Relaxed structures from a DFT study of gaseous Te(NMe2)2; name: bis(dimethylamido)tellurium

They can include metastable forms and fragments. An ion may have rearranged or come apart. Learned potentials proposed many of the starting structures.

The neutral form of Te(NMe2)2 (4 C, 12 H, 2 N and 1 Te atoms, singlet), relaxed in ωB97X-D3(BJ):
19
pbc="F F F"
Te -1.086 0.984 -1.213
C -1.44 -1.716 -0.009
N -0.847 -0.994 -1.122
C 0.418 -1.561 -1.556
H -2.404 -1.264 0.264
H -1.622 -2.768 -0.298
H -0.793 -1.724 0.891
H 1.186 -1.559 -0.756
H 0.811 -0.995 -2.412
H 0.271 -2.61 -1.873
C -0.354 1.5 1.627
N 0.063 1.702 0.249
C 1.506 1.66 0.083
H -1.449 1.565 1.702
H 0.083 2.284 2.271
H -0.036 0.518 2.032
H 1.944 0.688 0.389
H 1.77 1.842 -0.968
H 1.979 2.447 0.699

The cation of Te(NMe2)2 (4 C, 12 H, 2 N and 1 Te atoms, charge +1, doublet), relaxed in ωB97X-D3(BJ):
19
pbc="F F F"
Te -0.164 -1.641 0.273
C 2.403 -0.245 -0.23
N 1.322 -0.513 0.721
C 1.382 0.22 1.987
H 2.385 0.806 -0.565
H 3.375 -0.442 0.249
H 2.313 -0.896 -1.111
H 1.286 1.307 1.822
H 2.347 0.026 2.482
H 0.577 -0.105 2.66
C -1.09 1.08 -0.73
N -1.389 -0.33 -0.572
C -2.671 -0.808 -1.068
H -1.108 1.344 -1.801
H -1.852 1.681 -0.207
H -0.1 1.305 -0.316
H -2.747 -0.618 -2.151
H -3.491 -0.281 -0.555
H -2.778 -1.889 -0.89

The anion of Te(NMe2)2 (4 C, 12 H, 2 N and 1 Te atoms, charge -1, doublet), relaxed in ωB97X-D3(BJ):
19
pbc="F F F"
Te -0.634 0.611 -0.665
C -1.774 -2.27 -0.368
N -1.095 -1.441 -1.33
C -0.008 -2.153 -1.95
H -2.574 -1.695 0.126
H -2.238 -3.159 -0.852
H -1.103 -2.661 0.436
H 0.745 -2.541 -1.221
H 0.527 -1.49 -2.649
H -0.373 -3.035 -2.525
C 0.021 2.142 1.964
N 0.368 2.142 0.566
C 1.792 2.25 0.387
H -1.068 2.016 2.082
H 0.311 3.099 2.455
H 0.514 1.325 2.546
H 2.369 1.44 0.897
H 2.042 2.204 -0.686
H 2.181 3.214 0.788
